Relaxed point defects in CuInCd3S5 (P1)

Each is one defect in a periodic cell, named by the atoms that it adds and removes. Nearby atoms may have rearranged, and its site needn't be the most stable one. Unless it was free, the lattice is the bulk crystal's, which may come from another functional.

One Cu vacancy (Cd18Cu5In6S30), relaxed in r2SCAN:
59
Lattice="3.5123 -8.9488 -4.8309 -8.1983 4.989 -4.8658 -5.9031 12.9513 -19.404" pbc="T T T"
Cd -8.307 7.429 -26.27
S -9.389 8.941 -24.486
Cu -8.258 10.961 -24.265
Cd -5.859 5.76 -23.18
Cd -11.772 12.766 -23.212
S -9.337 12.252 -22.654
S -3.463 5.264 -22.626
Cd -9.345 7.559 -22.349
S -7.062 7.104 -21.42
Cd -6.002 9.395 -21.328
In -3.538 4.301 -20.392
In -9.352 11.208 -20.389
S -8.195 3.963 -19.629
S -7.05 10.933 -19.639
Cu -7.073 5.989 -19.419
S -4.883 5.607 -18.75
S -10.727 12.562 -18.803
S -2.287 0.295 -17.783
S -8.134 7.272 -17.789
Cd -7.009 9.572 -17.535
S -5.883 2.134 -16.555
S -4.727 9.111 -16.559
Cd -4.801 4.403 -16.513
Cd -10.624 11.385 -16.547
S -2.379 4.035 -15.748
S -8.21 11.022 -15.742
In -2.345 -0.725 -15.52
In -8.205 6.24 -15.536
S -5.857 5.946 -14.77
Cu -5.891 0.998 -14.556
Cu -4.723 7.965 -14.577
S -3.678 0.631 -13.927
S -9.542 7.588 -13.933
Cd -2.368 2.78 -13.502
Cd -8.24 9.75 -13.513
S -6.94 2.288 -12.935
Cd 0.012 -2.421 -12.613
Cd -5.808 4.549 -12.626
Cd -3.639 -0.621 -11.686
S -3.507 4.12 -11.708
S -1.183 -0.935 -10.88
S -7.017 6.021 -10.898
S -4.656 0.959 -9.929
Cu -3.548 2.979 -9.712
S -2.499 -4.368 -9.092
Cd -1.207 -2.265 -8.649
Cd -7.083 4.795 -8.601
S -4.617 4.261 -8.098
Cd -4.655 -0.464 -7.781
S -2.329 -0.872 -6.869
Cd -1.25 1.388 -6.816
S -8.198 6.096 -6.828
S -5.838 1.059 -6.061
S 0.009 -5.923 -6.031
In 1.19 -3.735 -5.804
In -4.665 3.264 -5.807
S -2.306 2.934 -5.093
S -0.154 -2.383 -4.213
Cd -2.228 1.557 -2.927
